Relaxed surfaces of Ta2W3Mo4 (P-3m1)

Miller indices refer to the conventional cell with roughly a = 4.5 Å, c = 8.3 Å. A slab's termination, or an adsorbate's site, needn't be the most stable one. Unless it was free, the lattice is the bulk crystal's, which may come from another functional.

A (10-13) slab (20 Mo, 10 Ta and 15 W atoms), relaxed in r2SCAN:
45
Lattice="4.5146 0 0 2.2573 14.3368 0 0 0 23.9582" pbc="T T F"
Ta 2.257 3.164 7.437
Ta 4.514 4.836 7.47
Mo 2.258 12.69 7.542
Mo 4.515 14.302 7.537
W 4.514 1.565 7.569
W 2.257 6.402 7.616
Mo 4.515 7.962 7.628
Mo 2.257 9.56 7.59
W 4.515 11.126 7.6
Ta 2.257 1.591 9.74
W 4.514 3.188 9.72
Mo 2.257 4.772 9.728
Mo 4.515 6.353 9.749
W 2.257 7.938 9.749
Mo 4.515 9.517 9.725
Mo 2.258 11.102 9.704
W 4.515 12.699 9.71
Ta 2.258 14.294 9.716
Mo 4.514 1.586 11.999
Mo 2.257 3.17 11.989
W 4.515 4.741 11.979
Mo 2.258 6.311 11.969
Mo 4.515 7.895 11.959
W 2.257 9.492 11.966
Ta 4.515 11.095 11.964
Ta 2.257 12.723 11.994
W 4.514 14.326 11.992
W 2.257 1.543 14.209
Mo 4.514 3.128 14.209
Mo 2.257 4.71 14.23
W 4.515 6.293 14.238
Ta 2.258 7.89 14.218
Ta 4.514 9.524 14.242
W 2.257 11.12 14.248
Mo 2.257 14.301 14.233
Mo 4.514 12.716 14.254
Mo 4.515 1.52 16.33
W 2.257 3.079 16.343
W 4.515 7.916 16.389
Mo 2.257 9.516 16.421
Mo 4.514 11.128 16.416
W 2.257 12.692 16.358
Mo 4.515 14.259 16.369
Ta 4.515 4.645 16.488
Ta 2.258 6.317 16.521

A (11-20) slab (20 Mo, 10 Ta and 15 W atoms), relaxed in r2SCAN:
45
Lattice="7.8196 0 0 0 8.2442 0 0 0 23.9292" pbc="T T F"
Ta 5.238 3.645 7.41
Ta 2.581 4.599 7.41
Mo 5.228 0.897 7.543
Mo 2.62 1.797 7.548
W 0.034 2.727 7.543
W 7.786 5.517 7.543
Mo 5.2 6.447 7.548
Mo 2.592 7.348 7.543
W 0 0 7.573
W 3.91 0 9.707
Mo 1.299 0.886 9.714
Mo 6.503 1.808 9.699
W 3.908 2.733 9.688
Ta 1.307 3.645 9.706
Ta 6.513 4.599 9.706
W 3.912 5.511 9.688
Mo 1.316 6.436 9.699
Mo 6.521 7.358 9.714
W 0 0 11.965
Mo 5.21 0.893 11.965
Mo 2.613 1.791 11.965
W 0.005 2.719 11.965
Ta 5.213 3.642 11.965
Ta 2.607 4.603 11.965
W 7.815 5.526 11.965
Mo 5.206 6.453 11.965
Mo 2.609 7.351 11.965
W 3.91 0 14.223
Mo 1.299 0.886 14.215
Mo 6.503 1.808 14.231
W 3.908 2.733 14.242
Ta 1.307 3.645 14.223
Ta 6.513 4.599 14.223
W 3.912 5.511 14.242
Mo 1.316 6.436 14.231
Mo 6.521 7.358 14.215
W 0 0 16.356
Mo 5.228 0.897 16.386
Mo 2.62 1.797 16.382
W 0.034 2.727 16.386
W 7.786 5.517 16.386
Mo 5.2 6.447 16.382
Mo 2.592 7.348 16.386
Ta 5.238 3.645 16.52
Ta 2.581 4.599 16.52

A (21-33) slab (32 Mo, 16 Ta and 24 W atoms), relaxed in r2SCAN:
72
Lattice="9.3994 0 0 -1.0842 11.8953 0 0 0 24.0483" pbc="T T F"
Ta 3.215 2.739 7.516
Ta 4.096 5.398 7.541
W 2.375 0.162 7.655
Mo 7.493 1.506 7.677
W 8.271 4.114 7.703
Mo -0.394 6.75 7.655
W 4.87 8.059 7.68
Mo 0.393 9.425 7.656
Mo 5.634 10.709 7.701
Ta 2.105 7.042 8.681
Ta 2.943 9.716 8.697
W 4.83 0.451 8.771
Mo 0.519 1.751 8.759
Mo 5.642 3.055 8.788
W 1.319 4.382 8.757
Mo 6.434 5.686 8.8
W 7.21 8.336 8.812
Mo 8.009 10.985 8.783
W 7.244 0.698 10.071
Ta 2.971 2.002 10.089
Mo 8.027 3.339 10.074
W 3.759 4.647 10.059
Mo 8.827 5.98 10.055
Mo 4.545 7.291 10.055
W 0.24 8.599 10.061
Mo 5.356 9.946 10.074
Ta 1.043 11.243 10.077
Mo 6.93 7.494 11.346
W 2.682 8.821 11.348
Mo 7.722 10.131 11.346
W 0.211 0.885 11.356
Mo 5.376 2.209 11.367
Ta 1.024 3.53 11.355
W 6.146 4.864 11.355
Ta 1.872 6.181 11.356
Mo 3.504 11.453 11.362
W 2.684 1.092 12.692
Mo 7.706 2.42 12.686
Mo 3.488 3.741 12.702
W 8.527 5.052 12.7
Mo 4.28 6.378 12.702
Ta -0.062 7.691 12.692
W 5.063 9.009 12.693
Ta 0.786 10.342 12.693
Mo 5.833 11.664 12.681
W 5.05 1.279 13.978
Ta 0.767 2.629 13.971
Mo 5.853 3.927 13.974
W 1.57 5.273 13.987
Mo 6.665 6.581 13.993
Mo 2.382 7.893 13.994
W 7.45 9.226 13.989
Mo 3.182 10.533 13.975
Ta 8.238 11.87 13.96
W 3.999 5.537 15.236
Mo 4.775 8.186 15.248
Mo 2.376 0.226 15.289
W 7.463 1.526 15.278
Mo 3.2 2.887 15.265
W 0.491 9.49 15.291
Mo 5.567 10.818 15.26
Ta 8.266 4.156 15.351
Ta -0.295 6.83 15.367
Mo 5.575 3.163 16.348
W 2.938 9.759 16.345
Mo 4.801 0.472 16.371
W 0.519 1.815 16.394
Mo 1.417 4.447 16.392
W 6.339 5.814 16.368
Mo 2.204 7.123 16.393
Ta 7.113 8.475 16.508
Ta 7.994 11.134 16.533

A (10-10) slab (12 Mo, 6 Ta and 9 W atoms), relaxed in r2SCAN:
27
Lattice="4.5146 0 0 0 8.2442 0 0 0 25.3261" pbc="T T F"
Ta 0 3.718 7.501
Mo 0 0.99 7.65
Mo 0 6.486 7.657
W 2.257 2.729 8.747
W 2.257 5.506 8.735
W 2.257 0.005 8.764
Mo 0 1.784 10.035
Ta 0 4.567 10.049
Mo 0 7.322 10.045
Mo 2.257 6.439 11.342
Mo 2.257 0.875 11.355
Ta 2.257 3.622 11.365
W 0 5.52 12.649
W 0 0 12.663
W 0 2.724 12.677
Mo 2.257 1.805 13.984
Ta 2.257 4.623 13.962
Mo 2.257 7.369 13.971
Mo 0 0.922 15.281
Ta 0 3.677 15.277
Mo 0 6.46 15.291
W 2.257 2.738 16.591
W 2.257 5.515 16.579
W 2.257 8.239 16.562
Mo 0 1.758 17.669
Mo 0 7.254 17.676
Ta 0 4.526 17.825

A (11-23) slab (24 Mo, 12 Ta and 18 W atoms), relaxed in r2SCAN:
54
Lattice="7.8196 0 0 3.9098 10.6689 0 0 0 24.8348" pbc="T T F"
Mo 2.537 1.21 7.646
Ta 6.585 5.011 7.62
Mo 10.358 8.435 7.693
W 7.873 2.076 8.198
W 3.993 5.718 8.228
W 7.91 9.168 8.246
Ta 5.24 2.815 8.543
Mo 9.211 6.423 8.723
Mo 5.294 9.926 8.68
Ta 2.593 3.559 9.126
Mo 6.551 7.099 9.236
Mo 10.46 10.63 9.188
W 3.919 0.681 9.765
W 7.796 4.261 9.802
W 3.909 7.811 9.803
Ta 1.304 1.4 10.389
Mo 5.194 4.967 10.378
Mo 9.101 8.494 10.413
Ta 6.492 2.13 10.962
Mo 2.587 5.682 10.968
Mo 6.496 9.2 10.956
W 3.897 2.849 11.525
W 3.894 9.903 11.542
W 7.795 6.37 11.559
Mo 9.118 3.56 12.139
Mo 5.211 7.061 12.119
Ta 9.118 10.614 12.124
Ta 2.611 0.694 12.711
Mo 6.519 4.247 12.716
Mo 10.43 7.748 12.696
W 7.835 1.406 13.292
W 3.935 4.938 13.276
W 7.832 8.46 13.31
Mo 5.233 2.108 13.879
Mo 9.143 5.626 13.867
Ta 5.237 9.178 13.873
Mo 2.629 2.814 14.422
Ta 10.425 9.908 14.446
Mo 6.535 6.341 14.456
W 7.82 3.497 15.032
W 3.934 7.047 15.033
W 7.81 10.627 15.07
Mo 1.269 0.678 15.646
Mo 5.178 4.209 15.599
Ta 9.137 7.749 15.709
Mo 2.518 4.885 16.112
Mo 6.435 1.383 16.155
Ta 6.489 8.494 16.292
W 3.82 2.141 16.589
W 7.736 5.59 16.607
W 3.857 9.232 16.637
Mo 1.371 2.873 17.142
Ta 5.144 6.297 17.215
Mo 9.192 10.098 17.189

A (21-30) slab (28 Mo, 14 Ta and 21 W atoms), relaxed in r2SCAN:
63
Lattice="8.2442 0 0 0 11.9446 0 0 0 24.7517" pbc="T T F"
Ta 3.715 11.044 7.534
Mo 1.011 10.988 7.678
Mo 6.503 10.996 7.681
W 0.033 8.492 8.1
W 2.76 8.479 8.065
W 5.545 8.536 8.072
Ta 4.61 5.975 8.4
Mo 1.814 5.97 8.531
Mo 7.367 5.981 8.514
Ta 3.669 3.389 8.86
Mo 0.922 3.412 9.004
Mo 6.477 3.429 9.021
W 2.72 0.87 9.406
W 5.501 0.88 9.387
W 8.239 0.884 9.417
Mo 1.809 10.244 9.923
Ta 4.592 10.243 9.938
Mo 7.35 10.245 9.931
Mo 0.886 7.675 10.424
Ta 3.644 7.664 10.423
Mo 6.433 7.662 10.408
W 2.739 5.111 10.879
W 5.506 5.113 10.877
W 8.239 5.118 10.901
Mo 1.793 2.579 11.361
Ta 4.583 2.57 11.363
Mo 7.337 2.561 11.38
Mo 0.881 0.02 11.868
Ta 3.627 0.017 11.875
Mo 6.443 0.023 11.862
W 0 9.385 12.376
W 2.716 9.382 12.387
W 5.528 9.388 12.365
Mo 1.801 6.802 12.889
Ta 4.617 6.809 12.877
Mo 7.364 6.805 12.883
Mo 6.451 4.247 13.391
Mo 0.907 4.265 13.371
Ta 3.661 4.255 13.388
W 0.005 1.707 13.851
W 2.738 1.713 13.875
W 5.505 1.715 13.873
Mo 1.811 11.108 14.344
Ta 4.6 11.106 14.328
Mo 7.359 11.095 14.327
Mo 0.894 8.525 14.82
Ta 3.652 8.527 14.814
Mo 6.436 8.526 14.828
W 0.005 5.941 15.335
W 5.524 5.956 15.346
W 2.743 5.945 15.365
Mo 1.767 3.397 15.73
Mo 7.322 3.413 15.748
Ta 4.575 3.436 15.891
Mo 0.877 0.844 16.238
Mo 6.43 0.856 16.221
Ta 3.634 0.851 16.351
W 2.699 10.234 16.679
W 5.484 10.291 16.687
W 8.211 10.278 16.652
Mo 1.742 7.774 17.071
Mo 7.233 7.782 17.073
Ta 4.529 7.726 17.218

A (11-21) slab (40 Mo, 20 Ta and 30 W atoms), relaxed in r2SCAN:
90
Lattice="9.3994 0 0 2.8941 14.2219 0 0 0 25.7859" pbc="T T F"
W 0.084 0.077 7.726
Mo 9.172 2.649 7.913
Mo 5.871 9.942 7.903
Mo 8.866 5.455 8.133
Mo 5.581 12.502 8.116
W 2.421 1.038 8.287
W 8.577 8.156 8.34
Ta 2.154 3.768 8.405
Ta 8.263 10.889 8.385
Ta 1.871 6.57 8.638
Ta 8.022 13.694 8.607
W 4.844 2.202 8.983
W 10.94 9.308 8.977
Mo 4.564 4.927 9.224
Mo 10.697 12.04 9.199
Mo 7.524 0.579 9.402
Mo 4.235 7.663 9.425
W 7.208 3.289 9.626
W 3.965 10.414 9.626
Mo 6.911 6.026 9.832
Mo 3.658 13.154 9.863
Mo 0.501 1.703 10.148
Mo 6.624 8.784 10.069
W 9.627 4.427 10.347
W 6.376 11.534 10.374
Ta 3.202 0.033 10.611
Ta 9.347 7.147 10.606
Ta 9.096 9.899 10.845
Ta 2.96 2.79 10.858
W 2.673 5.522 11.059
W 8.823 12.64 11.057
Mo 5.657 1.155 11.302
Mo 2.401 8.258 11.298
Mo 5.363 3.905 11.564
Mo 11.515 11.012 11.554
W 5.056 6.635 11.787
W 11.21 13.754 11.816
Mo 4.753 9.36 12.035
Mo 7.999 2.252 12.053
Mo 7.697 4.975 12.267
Mo 4.458 12.074 12.302
W 1.298 0.596 12.538
W 7.428 7.703 12.525
Ta 1.023 3.338 12.782
Ta 7.162 10.441 12.76
Ta 10.187 6.088 13.004
Ta 6.942 13.208 13.026
W 9.911 8.83 13.248
W 3.781 1.724 13.26
Mo 3.512 4.451 13.519
Mo 9.646 11.575 13.484
Mo 3.21 7.175 13.732
Mo 6.456 0.067 13.751
W 6.153 2.792 13.999
W 2.894 9.895 13.97
Mo 5.847 5.521 14.222
Mo 2.589 12.636 14.232
Mo 8.808 1.168 14.487
Mo 5.553 8.272 14.484
W 8.536 3.904 14.727
W 5.28 11.009 14.729
Ta 8.249 6.636 14.928
Ta 5.007 13.749 14.94
Ta 1.862 2.28 15.18
Ta 8.007 9.394 15.175
W 1.582 4.999 15.439
W 7.727 12.115 15.412
Mo 10.708 7.724 15.638
Mo 4.585 0.642 15.717
Mo 10.446 10.495 15.923
Mo 4.298 3.401 15.954
W 4.001 6.137 16.159
W 10.138 13.235 16.16
Mo 6.974 1.763 16.361
Mo 3.685 8.848 16.384
Mo 6.645 4.499 16.562
Mo 3.407 11.609 16.587
W 0.269 0.119 16.809
W 6.365 7.224 16.803
Ta 9.339 2.856 17.148
Ta 6.081 9.955 17.179
W 2.632 1.27 17.446
Ta 9.056 5.659 17.381
Ta 5.841 12.759 17.4
W 8.788 8.388 17.499
Mo 2.343 3.971 17.653
Mo 8.522 11.146 17.669
Mo 2.037 6.778 17.873
Mo 8.233 13.707 17.882
W 11.125 9.35 18.06

A (22-41) slab (40 Mo, 20 Ta and 30 W atoms), relaxed in r2SCAN with the first 34 atoms held:
90
Lattice="7.8196 0 0 3.9098 16.6421 0 0 0 25.9614" pbc="T T F"
Mo 9.123 8.744 10.926
Mo 6.516 9.637 11.048
W 3.91 10.556 11.173
Ta 9.123 11.47 11.299
Ta 6.516 12.422 11.429
W 3.91 13.336 11.554
Mo 9.123 14.254 11.68
Mo 6.516 15.147 11.802
W 3.91 16.03 11.923
Mo 5.213 0.27 12.044
Mo 2.607 1.163 12.166
W 7.82 2.082 12.292
Ta 5.213 2.996 12.417
Ta 2.607 3.947 12.547
W 7.82 4.862 12.672
Mo 5.213 5.78 12.798
Mo 2.607 6.673 12.92
W 7.82 7.556 13.041
Mo 5.213 8.438 13.162
Mo 2.607 9.331 13.284
W 7.82 10.25 13.41
Ta 5.213 11.164 13.535
Ta 10.426 12.115 13.665
W 7.82 13.03 13.791
Mo 5.213 13.948 13.916
Mo 10.426 14.841 14.039
W 7.82 15.724 14.159
Mo 5.213 16.606 14.28
Mo 6.516 0.857 14.402
W 3.91 1.775 14.528
Ta 1.303 2.69 14.653
Ta 6.516 3.641 14.784
W 3.91 4.556 14.909
Mo 1.303 5.474 15.034
W 7.803 0.119 7.71
Mo 5.309 0.959 7.786
Mo 2.651 1.845 7.854
W 7.885 2.712 7.946
Ta 5.284 3.632 7.925
Ta 2.619 4.553 8.039
W 7.817 5.48 8.289
Mo 5.217 6.404 8.422
Mo 2.612 7.272 8.536
W 7.833 8.152 8.687
Mo 5.241 9.04 8.784
Mo 2.621 9.926 8.908
W 7.86 10.846 9.023
Ta 5.248 11.779 9.033
Ta 10.426 12.723 9.144
W 7.813 13.611 9.401
Mo 5.234 14.508 9.486
Mo 10.432 15.433 9.572
W 7.831 16.307 9.686
Mo 1.298 0.557 9.796
Mo 6.483 1.503 9.959
W 3.902 2.407 10.05
Ta 1.311 3.311 10.198
Ta 6.521 4.265 10.32
W 3.92 5.161 10.418
Mo 9.145 6.079 10.549
Mo 6.528 6.982 10.695
W 3.917 7.862 10.809
Mo 6.517 6.372 15.146
W 3.904 7.25 15.271
Mo 9.11 8.128 15.39
Mo 6.491 9.033 15.527
W 3.897 9.944 15.653
Ta 9.117 10.857 15.758
Ta 6.513 11.799 15.889
W 3.918 12.695 16.008
Mo 9.129 13.644 16.177
Mo 6.504 14.555 16.293
W 3.894 15.44 16.393
Mo 2.596 0.578 16.543
Mo 9.109 16.35 16.468
W 7.833 1.501 16.685
Ta 5.237 2.381 16.92
Ta 2.584 3.344 17.052
W 7.787 4.261 17.055
Mo 5.191 5.182 17.166
Mo 2.579 6.072 17.292
W 7.803 6.953 17.396
Mo 5.215 7.822 17.544
Mo 2.587 8.711 17.661
W 7.809 9.659 17.784
Ta 5.19 10.544 18.025
Ta 10.357 11.501 18.133
W 7.755 12.321 18.112
Mo 5.122 13.257 18.163
Mo 10.429 14.139 18.282

A (01-13) slab (20 Mo, 10 Ta and 15 W atoms), relaxed in r2SCAN with the first 15 atoms held:
45
Lattice="4.5146 0 0 -2.2573 14.3368 0 0 0 25.4482" pbc="T T F"
Ta 0 6.911 11.203
Mo 2.257 11.692 11.2
Mo 2.257 2.097 11.253
W 0 9.575 11.947
W 0 0 11.97
W 2.257 4.762 11.994
Mo 0 2.645 12.74
Ta 2.257 7.425 12.738
Mo 0 12.24 12.687
Mo 2.257 0.554 13.449
Mo 0 5.296 13.502
Ta 2.257 10.11 13.451
W 2.257 3.199 14.219
W 0 7.961 14.242
W 2.257 12.773 14.195
W 0 3.131 7.659
W 2.257 8.042 7.682
W 0 12.667 7.704
Ta 2.257 0.937 8.227
Mo 0 5.726 8.291
Mo 2.257 10.507 8.327
Ta 2.257 3.68 8.921
Mo 0 8.48 8.917
Mo 2.257 13.231 8.967
W 0 1.564 9.706
W 2.257 6.393 9.65
W 0 11.135 9.689
Ta 0 4.226 10.495
Mo 2.257 9.063 10.482
Mo 0 13.814 10.503
Mo 0 1.085 14.959
Mo 2.257 5.839 14.954
Ta 0 10.616 14.953
Mo 0 3.772 15.728
Ta 0 13.29 15.741
Mo 2.257 8.494 15.804
W 2.257 1.665 16.448
W 0 6.426 16.493
W 2.257 11.18 16.493
Mo 2.257 4.386 17.073
Mo 0 9.157 17.139
Ta 2.258 13.928 17.209
Ta 0 2.327 17.814
Mo 2.257 6.83 17.781
Mo 0 11.573 17.8

A (12-32) slab (32 Mo, 16 Ta and 24 W atoms), relaxed in r2SCAN:
72
Lattice="9.3994 0 0 -4.3368 11.1294 0 0 0 25.8909" pbc="T T F"
Mo 7.531 0.176 7.705
W 4.72 1.798 7.843
Ta 2.079 3.584 7.87
Mo -0.649 5.077 8.127
W 6.114 6.866 8.312
Mo 3.504 8.767 8.367
Ta 0.779 10.398 8.352
W 2.406 0.985 8.618
Mo -0.237 2.67 8.718
Mo 6.475 4.411 8.841
W 3.752 6.121 9.011
Ta 1.027 7.709 9.054
Mo -1.655 9.459 9.38
W 5.051 11.126 9.474
Mo 6.726 1.68 9.588
Ta 4.024 3.43 9.75
W 1.295 5.101 9.935
Mo -1.389 6.791 10.081
Mo 5.38 8.509 10.216
W 2.664 10.176 10.403
Ta 4.267 0.745 10.58
Mo 1.578 2.456 10.715
W -1.096 4.136 10.888
Mo 5.663 5.848 11.046
Ta 2.943 7.558 11.147
W 0.217 9.223 11.305
Mo -2.476 10.929 11.487
Mo 8.616 1.511 11.627
W 5.922 3.223 11.794
Ta 3.19 4.918 11.949
Mo 0.484 6.602 12.077
W -2.168 8.3 12.258
Mo 4.58 10.018 12.404
Ta 6.214 0.593 12.56
W 3.472 2.269 12.738
Mo 0.779 3.965 12.877
Mo -1.864 5.685 13.014
W 4.844 7.381 13.153
Ta 2.102 9.057 13.331
Mo -0.601 10.761 13.486
W 1.084 1.35 13.633
Mo 7.831 3.048 13.814
Ta 5.125 4.732 13.942
W 2.393 6.427 14.097
Mo -0.301 8.139 14.264
Mo -2.945 9.85 14.404
W 8.098 0.427 14.586
Ta 5.372 2.092 14.744
Mo 2.653 3.802 14.845
W 0.012 5.514 15.003
Mo -2.662 7.194 15.176
Ta 4.049 8.905 15.311
W 1.314 10.603 15.488
Mo 2.935 1.14 15.675
Mo 0.305 2.859 15.81
W 7.02 4.549 15.956
Ta 4.291 6.22 16.141
Mo 1.589 7.97 16.303
W -1.073 9.654 16.417
Mo 0.571 0.191 16.511
Ta 7.288 1.941 16.837
W 4.563 3.529 16.88
Mo 1.84 5.239 17.05
Mo -0.848 6.98 17.173
W 5.909 8.665 17.273
Mo 4.811 0.883 17.524
Ta 3.199 10.381 17.539
W 2.201 2.784 17.579
Mo -0.435 4.573 17.763
Ta 6.237 6.066 18.021
W 3.595 7.852 18.048
Mo 0.784 9.474 18.186

A (22-41) slab (40 Mo, 20 Ta and 30 W atoms), relaxed in r2SCAN with the first 34 atoms held:
90
Lattice="7.8196 0 0 3.9098 16.6421 0 0 0 25.96" pbc="T T F"
W 3.91 16.03 10.926
Mo 5.213 0.27 11.046
Mo 2.607 1.163 11.169
W 7.82 2.082 11.294
Ta 5.213 2.996 11.419
Ta 2.607 3.947 11.55
W 7.82 4.862 11.675
Mo 5.213 5.78 11.801
Mo 2.607 6.673 11.923
W 7.82 7.556 12.044
Mo 5.213 8.438 12.165
Mo 2.607 9.331 12.287
W 7.82 10.25 12.413
Ta 5.213 11.164 12.538
Ta 10.426 12.115 12.668
W 7.82 13.03 12.793
Mo 5.213 13.948 12.919
Mo 10.426 14.841 13.041
W 7.82 15.724 13.162
Mo 5.213 16.606 13.283
Mo 6.516 0.857 13.405
W 3.91 1.775 13.531
Ta 1.303 2.69 13.656
Ta 6.516 3.641 13.786
W 3.91 4.556 13.911
Mo 1.303 5.474 14.037
Mo 6.516 6.367 14.159
W 3.91 7.249 14.28
Mo 9.123 8.132 14.401
Mo 6.516 9.025 14.523
W 3.91 9.943 14.649
Ta 9.123 10.858 14.774
Ta 6.516 11.809 14.904
W 3.91 12.724 15.03
Mo 2.579 7.375 7.677
W 7.911 8.257 7.83
Mo 5.255 9.123 7.858
Mo 2.666 9.946 7.942
W 7.906 10.888 8.047
Ta 5.277 11.784 8.029
Ta 10.428 12.748 8.148
W 7.804 13.646 8.409
Mo 5.219 14.547 8.54
Mo 10.424 15.433 8.658
W 7.829 16.318 8.805
Mo 1.323 0.565 8.901
Mo 6.531 1.445 9.024
W 3.951 2.383 9.149
Ta 1.348 3.304 9.136
Ta 6.513 4.246 9.264
W 3.899 5.11 9.476
Mo 9.126 6.058 9.571
Mo 6.52 6.95 9.689
W 3.907 7.834 9.794
Mo 9.099 8.758 9.97
Mo 6.49 9.661 10.059
W 3.909 10.576 10.179
Ta 9.134 11.49 10.312
Ta 6.523 12.425 10.432
W 3.921 13.328 10.536
Mo 9.144 14.244 10.675
Mo 6.528 15.152 10.814
Mo 9.135 13.623 15.156
Mo 6.519 14.539 15.266
W 3.907 15.416 15.394
Mo 9.11 16.29 15.509
Mo 2.584 0.553 15.639
W 7.805 1.472 15.77
Ta 5.215 2.379 15.877
Ta 2.598 3.313 15.989
W 7.814 4.253 16.174
Mo 5.212 5.167 16.301
Mo 2.581 6.074 16.415
W 7.803 6.999 16.449
Mo 5.205 7.86 16.557
Mo 2.602 8.741 16.681
W 7.855 9.664 16.802
Ta 5.244 10.558 17.044
Ta 10.411 11.5 17.173
W 7.787 12.423 17.173
Mo 5.186 13.352 17.281
Mo 10.403 14.233 17.42
W 7.808 15.108 17.509
Mo 5.212 15.99 17.669
Mo 6.495 0.251 17.78
W 3.907 1.179 17.894
Ta 1.271 2.079 18.123
Ta 6.462 2.967 18.236
W 3.815 3.829 18.169
Mo 1.295 4.771 18.287

A (12-33) slab (32 Mo, 16 Ta and 24 W atoms), relaxed in r2SCAN with the first 30 atoms held:
72
Lattice="9.3994 0 0 1.0842 11.8953 0 0 0 24.9108" pbc="T T F"
Mo 7.827 2.713 10.482
Mo 1.866 6.684 10.512
Ta 5.363 10.649 10.511
Ta 6.205 5.431 10.924
Mo 9.702 9.396 10.923
Mo 2.656 1.471 10.953
W 7.015 0.217 11.355
W 1.084 4.185 11.368
W 4.553 8.152 11.382
Ta 5.363 2.938 11.813
Mo 8.912 6.898 11.783
Mo 2.95 10.868 11.814
Mo 0.303 1.686 12.224
Ta 7.289 9.616 12.225
Mo 3.74 5.656 12.255
W 4.553 0.442 12.684
W 8.099 4.402 12.656
W 2.168 8.37 12.67
Mo 2.95 3.158 13.116
Ta 6.447 7.123 13.114
Mo 9.996 11.083 13.085
Ta 7.289 1.906 13.527
Mo 1.387 5.871 13.526
Mo 4.825 9.841 13.556
W 2.168 0.659 13.971
W 5.637 4.626 13.985
W 9.183 8.587 13.958
Mo 0.596 3.373 14.386
Mo 4.034 7.343 14.417
Ta 7.531 11.308 14.416
W 8.345 3.484 7.689
W 2.333 7.532 7.681
W 5.886 11.476 7.66
Ta 3.117 2.284 7.988
Mo 6.778 6.198 8.055
Mo 10.089 10.162 8.069
Ta 5.093 9.013 8.298
Mo 7.611 1.179 8.42
Mo 1.615 5.161 8.455
W 5.981 3.84 8.774
W 9.438 7.804 8.813
W 3.549 11.703 8.809
Ta 4.3 6.462 9.124
Mo 0.814 2.513 9.205
Mo 7.8 10.446 9.154
Ta 5.126 1.267 9.584
Mo 8.636 5.199 9.595
Mo 2.684 9.169 9.626
W 3.476 3.961 10.047
W 7.012 7.927 10.021
W 1.093 11.887 10.026
Mo 2.466 10.04 14.847
Mo 4.822 2.145 14.897
Ta 8.358 6.088 14.855
W 9.175 0.868 15.278
W 3.232 4.857 15.294
W 6.734 8.825 15.335
Mo 1.634 7.534 15.701
Mo 5.123 11.505 15.749
Ta 7.518 3.573 15.794
Mo 2.411 2.275 16.112
Mo 5.823 6.266 16.126
Ta 9.461 10.253 16.206
W 0.861 4.928 16.436
W 4.235 8.927 16.447
W 6.745 0.991 16.474
Mo 5.086 3.882 16.83
Mo 2.895 11.837 16.825
Ta 8.657 7.741 16.921
Mo 3.488 6.617 17.244
Ta 9.531 2.471 17.338
Mo 7.008 10.526 17.257
